Relaxed surfaces of NaLi2Rh4In3F24 (R-3)

Miller indices refer to the conventional cell with roughly a = 5.1 Å, c = 56.7 Å. A slab's termination, or an adsorbate's site, needn't be the most stable one. Unless it was free, the lattice is the bulk crystal's, which may come from another functional.

A (11-26) slab (120 F, 15 In, 10 Li, 5 Na and 20 Rh atoms), relaxed in r2SCAN with the first 88 atoms held:
170
Lattice="8.8837 0 0 2.9612 19.3862 0 0 0 29.8044" pbc="T T F"
In 8.884 2.537 11.769
Rh 10.364 12.32 11.794
F 1.54 1.198 12.195
F 4.334 1.176 12.275
F 2.965 11.081 12.307
F 5.893 11.069 12.349
Li 4.442 14.12 12.287
F 7.451 1.149 12.375
In 5.922 4.944 12.429
F 8.909 11.067 12.356
Na 7.403 14.637 12.429
F 4.394 8.739 12.484
F 5.897 18.206 12.502
F 8.913 18.204 12.509
F 7.511 8.711 12.583
Li 10.364 15.154 12.571
F 2.957 18.193 12.551
F 1.421 8.689 12.663
In 2.961 7.35 13.089
Rh 4.442 16.953 13.065
F 3.099 15.56 13.44
F 4.439 5.946 13.48
F 5.746 15.542 13.505
F 1.575 5.904 13.631
F 7.312 5.903 13.637
F 10.325 13.117 13.597
Rh 10.364 19.002 13.627
F 5.829 3.305 13.7
F 8.974 3.306 13.694
Rh 8.884 9.593 13.705
F 8.923 15.479 13.735
F 4.618 13.054 13.827
F 2.965 3.263 13.851
F 7.265 13.036 13.892
In 4.442 1.859 14.242
Rh 5.922 11.642 14.267
F 5.982 0.519 14.668
F 8.776 0.498 14.748
F 3.009 0.47 14.848
F 4.467 10.389 14.829
F 7.407 10.402 14.781
F 10.335 10.391 14.822
Li 8.884 13.442 14.76
In 1.481 4.265 14.902
Na 2.961 13.958 14.902
F 8.836 8.06 14.957
Li 5.922 14.475 15.044
F 4.471 17.526 14.982
F 7.399 17.514 15.024
F 10.339 17.528 14.975
F 3.069 8.033 15.056
F 5.863 8.011 15.137
Rh 8.884 16.275 15.538
In 7.403 6.672 15.562
F 7.541 14.881 15.913
F 8.88 5.267 15.953
F 10.188 14.863 15.978
F 2.871 5.224 16.11
F 6.016 5.226 16.104
F 5.884 12.438 16.07
Rh 5.922 18.323 16.1
F 1.387 2.626 16.173
F 4.532 2.628 16.168
Rh 4.442 8.915 16.178
F 4.481 14.8 16.208
F 7.406 2.585 16.324
F 9.06 12.375 16.3
F 2.823 12.357 16.365
In 8.884 1.18 16.715
Rh 10.364 10.963 16.74
F 4.502 19.227 17.141
Li 4.442 12.763 17.234
F 7.295 19.205 17.221
F 2.965 9.724 17.254
F 5.893 9.712 17.295
F 8.909 9.71 17.302
F 10.412 19.178 17.321
In 5.922 3.587 17.375
F 4.394 7.382 17.43
Na 7.403 13.28 17.375
F 5.897 16.849 17.448
F 7.511 7.354 17.53
Li 10.364 13.797 17.517
F 2.957 16.836 17.497
F 8.913 16.847 17.455
F 1.421 7.333 17.61
In 2.961 5.993 18.035
Rh 4.442 15.596 18.011
F 3.359 9.349 7.196
F 9.657 10.725 7.465
F 6.811 11.801 7.965
F 9.094 13.317 8.351
In 1.962 9.412 8.524
F 4.354 13.913 8.549
Li 8.487 15.021 8.549
F 1.762 7.316 8.681
F 6.819 14.668 8.826
F 8.952 16.781 8.829
Rh 8.557 11.56 8.905
F 8.183 6.594 9.201
Rh 5.882 13.064 9.386
F 8.684 9.407 9.519
Na 3.003 15.158 9.729
F 2.855 1.728 9.89
F 10.306 11.462 9.915
F 4.532 11.652 9.889
F 4.747 18.616 9.991
In 1.109 5.948 10.08
F 7.404 18.783 10.084
F 3.05 9.269 10.246
F 5.93 9.366 10.203
Li 5.756 17.042 10.243
F 7.433 12.231 10.352
F 1.038 3.954 10.508
In 7.434 8.011 10.628
Rh 8.893 17.531 10.625
F 5.602 14.059 11.014
F 10.334 16.284 11.036
F 7.45 16.362 11.01
Rh 2.967 0.294 11.118
F 6.052 6.622 11.129
F 4.584 4.175 11.222
F 2.744 6.522 11.158
F 4.369 16.251 11.229
F 7.458 3.886 11.322
Rh 4.457 10.254 11.256
F 2.84 13.671 11.367
F 9.156 13.801 11.423
F 8.918 6.82 11.566
F 2.927 1.711 18.238
F 5.65 14.116 18.381
F 3.083 14.245 18.438
F 4.387 4.644 18.483
Rh 10.349 17.662 18.549
F 9.101 2.008 18.646
F 7.261 4.356 18.583
F 10.437 11.666 18.576
F 5.793 1.909 18.675
Rh 8.878 8.236 18.686
F 4.472 11.633 18.768
F 7.356 11.555 18.794
F 9.204 13.858 18.79
In 4.411 0.519 19.176
Rh 5.913 10.386 19.18
F 1.923 4.576 19.296
F 7.373 15.685 19.453
Li 9.05 10.875 19.562
F 2.872 18.648 19.559
F 8.876 18.55 19.602
In 1.852 2.583 19.725
F 7.402 9.134 19.721
F 10.059 9.3 19.814
F 8.99 6.803 19.914
F 10.274 16.264 19.916
F 4.5 16.455 19.889
Na 2.92 12.758 20.075
F 6.122 18.51 20.286
Rh 8.924 14.852 20.418
F 3.662 1.936 20.603
Rh 6.249 16.356 20.899
F 5.854 11.136 20.975
F 7.987 13.248 20.979
F 1.2 1.214 21.123
Li 6.319 12.896 21.255
F 10.452 14.004 21.256
In 3.96 18.505 21.28
F 5.712 14.6 21.454
F 7.995 16.116 21.84
F 5.149 17.191 22.339
F 11.447 18.568 22.608

A (2 -1 -1 12) slab (120 F, 15 In, 10 Li, 5 Na and 20 Rh atoms), relaxed in r2SCAN with the first 56 atoms held:
170
Lattice="8.8837 0 0 2.9612 21.3248 0 0 0 26.2138" pbc="T T F"
F 1.451 6.371 11.035
F 4.467 6.374 11.042
F 4.502 16.798 11.048
F 2.871 1.089 11.059
F 6.016 1.086 11.054
Li 4.442 9.752 11.116
F 7.295 16.838 11.121
F 8.923 11.735 11.211
F 10.412 16.887 11.212
In 2.961 2.981 11.907
Rh 1.481 8.116 12.014
Rh 8.884 13.562 11.951
In 7.403 18.697 12.059
F 3.069 4.84 12.844
F 8.836 4.791 12.754
F 1.442 9.943 12.755
Li 5.922 11.926 12.849
F 5.863 4.88 12.917
F 5.897 15.304 12.924
F 8.913 15.307 12.93
F 4.348 20.592 12.912
F 7.494 20.589 12.907
Rh 4.442 6.254 13.036
F 4.618 10.058 12.964
F 7.265 10.09 13.023
F 2.957 15.328 12.968
F 10.368 20.667 13.05
In 5.922 0.793 13.107
Na 2.961 11.456 13.107
F 4.439 2.245 13.164
F 2.965 7.584 13.246
F 7.541 12.822 13.191
F 10.188 12.854 13.25
Rh 10.364 16.658 13.178
F 1.575 2.32 13.302
F 7.312 2.323 13.307
F 5.893 7.605 13.284
F 8.909 7.608 13.29
F 8.943 18.031 13.297
Li 8.884 10.986 13.365
F 2.854 18.071 13.37
F 4.481 12.969 13.459
F 5.97 18.121 13.46
In 7.403 4.215 14.155
Rh 4.442 14.795 14.2
Rh 5.922 9.35 14.262
In 2.961 19.931 14.307
F 4.394 6.024 15.002
F 5.884 11.176 15.003
F 7.511 6.074 15.093
Li 10.364 13.159 15.097
F 0.091 0.498 15.155
F 5.829 0.501 15.16
F 1.421 6.114 15.165
F 4.471 16.541 15.178
F 10.339 16.537 15.172
F 8.069 19.511 6.841
F 9.28 8.819 7.25
F 3.553 2.587 7.409
Rh 9.173 10.695 7.829
Li 8.714 7.244 8.018
F 3.401 5.196 8.117
Rh 4.838 3.924 8.231
F 6.367 2.557 8.294
Li 5.763 9.324 8.334
F 7.349 10.503 8.368
F 9.076 12.635 8.419
F 7.113 7.803 8.483
F 3.06 12.872 8.502
F 4.621 7.755 8.572
F 5.806 12.955 8.566
F 10.26 18.376 8.588
In 8.792 19.9 8.58
F 8.97 15.37 8.705
F 10.346 21.271 8.74
F 4.435 0.22 8.803
F 0.704 2.18 8.783
F 6.141 5.267 8.835
F 1.836 10.366 8.82
Rh 10.369 14.127 8.758
F 2.762 15.648 8.829
In 2.758 1.485 8.917
F 9.091 5.652 8.902
F 4.613 21.142 8.888
F 4.552 10.551 8.953
F 5.921 15.76 9.062
Na 2.732 6.927 9.248
F 4.235 18.784 9.176
In 7.657 1.758 9.704
Rh 4.5 12.328 9.736
Rh 5.94 6.991 9.793
In 2.855 17.477 9.775
F 3.957 3.093 9.96
F 7.538 3.636 10.579
F 5.881 8.75 10.624
F 8.66 19.395 10.553
F 1.487 3.765 10.672
F 9.13 8.845 10.686
Na 7.449 10.228 10.688
Li 1.583 10.525 10.663
F 10.381 14.049 10.706
F 4.472 14.087 10.689
F 7.398 14.099 10.731
Rh 8.873 5.102 10.787
F 2.86 8.714 10.752
F 6.039 19.578 10.826
In 4.183 20.385 10.782
Rh 5.914 15.442 10.897
F 8.922 0.779 11.009
F 7.412 6.411 11.033
F 3.151 11.487 10.975
F 5.802 11.632 11.026
F 11.439 19.223 11.035
F 2.923 0.808 15.204
F 3.367 3.689 15.179
F 9.004 11.28 15.188
F 2.771 11.424 15.239
F 7.394 16.501 15.181
Rh 8.892 7.47 15.317
In 1.74 2.527 15.432
F 8.767 3.334 15.388
Rh 5.933 17.81 15.426
F 1.451 8.825 15.525
F 7.408 8.812 15.483
F 4.425 8.863 15.508
Na 7.357 12.684 15.525
F 5.676 14.067 15.528
F 3.062 14.198 15.462
F 4.436 19.147 15.542
Li 4.339 12.387 15.551
F 8.925 14.162 15.59
F 7.268 19.275 15.634
F 6.146 3.517 15.661
F 10.849 19.819 16.254
In 3.067 5.435 16.439
Rh 8.866 15.921 16.421
Rh 10.306 10.584 16.478
In 7.149 21.154 16.51
F 1.687 4.128 17.038
Na 3.19 15.985 16.966
F 8.886 7.151 17.152
In 0.203 0.102 17.297
F 1.309 1.769 17.326
F 10.254 12.361 17.261
F 5.715 17.26 17.312
F 7.41 1.367 17.411
F 3.161 7.264 17.385
F 4.087 12.546 17.394
F 8.665 17.644 17.379
F 5.218 20.732 17.431
F 4.46 1.641 17.474
F 5.836 7.541 17.509
Rh 4.437 8.785 17.456
In 6.014 3.011 17.634
F 4.546 4.536 17.626
F 9 9.956 17.647
F 10.185 15.157 17.642
F 2.863 10.04 17.711
F 7.693 15.109 17.731
F 5.73 10.276 17.795
F 7.458 12.408 17.846
Li 9.044 13.588 17.88
F 8.439 20.354 17.919
Rh 9.968 18.988 17.983
F 2.521 17.716 18.096
Li 6.092 15.668 18.196
Rh 5.633 12.217 18.384
F 11.253 20.325 18.805
F 5.526 14.093 18.964
F 6.737 3.401 19.373

A (2-1-19) slab (120 F, 15 In, 10 Li, 5 Na and 20 Rh atoms), relaxed in r2SCAN with the first 62 atoms held:
170
Lattice="8.8837 0 0 -1.4806 20.2166 0 0 0 26.707" pbc="T T F"
Na 0 0 11.186
F 4.58 1.348 11.421
F 2.936 3.844 11.432
F 5.952 3.847 11.438
In 2.961 12.904 11.422
Li 4.442 19.721 11.39
F 7.226 1.374 11.483
F -0.004 3.864 11.478
F 1.519 1.464 11.704
Rh 7.403 5.162 11.835
F 1.387 9.101 12.008
F 4.532 9.099 12.003
F 5.982 6.514 12.106
Rh 1.481 17.995 12.1
F -0.108 6.545 12.182
F 7.406 9.161 12.153
F 3.009 6.585 12.278
In 5.922 10.596 12.371
F -0.048 14.608 12.465
Rh 1.481 3.197 12.643
F 4.439 12.032 12.59
F 3.069 14.647 12.56
F 5.863 14.679 12.637
F 1.575 12.092 12.735
F 7.312 12.094 12.74
Rh 4.442 16.031 12.908
F 1.442 19.728 13.039
In 0 8.289 13.321
F 0.025 17.348 13.311
F 2.965 17.329 13.265
F 5.893 17.345 13.305
F 4.618 19.819 13.26
F 7.265 19.844 13.322
Li 7.403 1.472 13.353
Na 4.442 0.976 13.557
Li 1.481 0.48 13.761
F 0.138 2.324 13.792
F 1.51 4.823 13.81
F 4.438 4.84 13.85
F 7.378 4.82 13.803
In 7.403 13.88 13.793
F 2.785 2.35 13.855
F 5.961 2.44 14.075
Rh 2.961 6.138 14.206
F 0.091 10.075 14.374
F 5.829 10.077 14.379
F 1.54 7.49 14.477
F 2.965 10.136 14.525
Rh 5.922 18.971 14.471
F 4.334 7.521 14.554
F 7.451 7.56 14.65
In 1.481 11.572 14.743
F 4.394 15.584 14.836
F 7.511 15.623 14.932
Rh 5.922 4.173 15.015
F -0.003 13.008 14.961
F 1.421 15.655 15.009
F 2.871 13.07 15.112
F 6.016 13.068 15.106
Rh 0 17.007 15.28
F 7.364 0.487 15.411
F 7.407 18.305 15.636
F 4.74 8.406 6.259
F 7.575 7.104 7.426
F 0.361 19.229 7.447
F 2.987 4.529 7.552
In 6.086 8.535 7.604
F -0.203 12.62 7.56
F 7.21 10.142 7.897
Li -0.312 17.543 7.913
F 5.723 12.638 7.96
F 3.078 12.751 7.981
Rh 1.741 0.83 8.195
F 1.149 8.384 8.164
Rh 4.376 14.063 8.296
F 3.069 15.431 8.43
F 6.95 18.006 8.375
F 5.828 15.463 8.522
F 4.476 17.974 8.626
Li 5.711 19.55 8.67
F 0.22 16.006 8.756
F 0.008 0.493 8.893
In 0.09 6.743 8.911
F 1.649 2.677 9.002
In 7.457 12.07 8.964
F 4.494 2.913 9.081
F 3.232 0.357 9.202
F 7.265 2.983 9.163
Na 2.462 17.362 9.153
F 5.964 0.559 9.288
Rh 2.976 4.128 9.397
F 5.763 8.049 9.534
F 1.472 5.464 9.606
F 4.252 5.629 9.739
Rh 5.846 17.075 9.688
F 3.009 8.233 9.848
F 7.504 5.67 9.89
In 1.44 9.581 9.982
F 0.082 11.078 10.042
F 7.498 13.825 10.132
F -0.266 8.294 10.165
F 4.485 13.648 10.168
Rh 5.944 2.235 10.271
F 1.455 13.806 10.299
F 2.826 11.085 10.35
F 6.165 11.122 10.352
Rh 0.005 15.174 10.539
F 5.863 18.786 10.666
F 7.386 16.441 10.845
F 4.454 16.365 10.949
F 2.841 18.781 10.93
F 0.227 18.862 10.877
In 4.441 7.279 10.99
F 1.521 16.374 10.988
Li 3.025 0.368 11.061
F 1.521 0.525 15.587
F 4.2 0.729 15.687
In 4.462 9.289 15.706
F 1.443 18.309 15.65
F 4.494 18.31 15.688
Li 3.025 2.437 15.831
Na -0.039 1.954 16.129
Li 5.758 1.674 16.154
F 4.57 3.441 16.218
F 2.923 5.833 16.167
F 5.874 5.792 16.154
In 2.995 14.868 16.203
F 7.143 3.288 16.256
F -0.053 5.725 16.26
F 7.445 10.946 16.326
F 1.537 3.411 16.427
Rh 7.361 7.022 16.568
F 1.373 11.137 16.781
F 4.668 11.087 16.837
Rh 1.344 19.948 16.794
F 5.956 8.425 16.864
F 2.855 8.641 16.935
F -0.141 8.37 17.013
F 7.851 13.677 16.988
F 5.045 14.365 17.008
In 6.188 12.417 17.184
F -0.232 16.42 17.192
F 3.313 16.647 17.338
Rh 1.515 5.113 17.402
In 6.922 15.371 17.601
F 2.032 14.083 17.701
Rh 4.39 18.268 17.696
F 2.719 1.408 17.769
In -0.165 10.265 17.794
F 6.063 17.16 17.863
F 0.022 19.138 17.855
F 5.276 1.619 18.018
F 2.738 19.268 18.011
Na 4.939 4.883 18.106
F 7.134 6.371 18.407
F 5.548 19.741 18.404
F -0.039 1.608 18.538
Li 1.619 2.661 18.538
F 2.885 4.25 18.491
F 1.419 6.733 18.547
F 0.396 4.224 18.729
F 4.169 6.937 18.709
Rh 6.946 1.503 18.835
Rh 2.765 8.219 18.813
F 7.269 11.329 18.773
F 6.405 13.944 18.973
F 1.188 9.537 19.136
Li 7.725 4.867 19.185
F 3.982 9.596 19.243
F 6.679 3.425 19.323
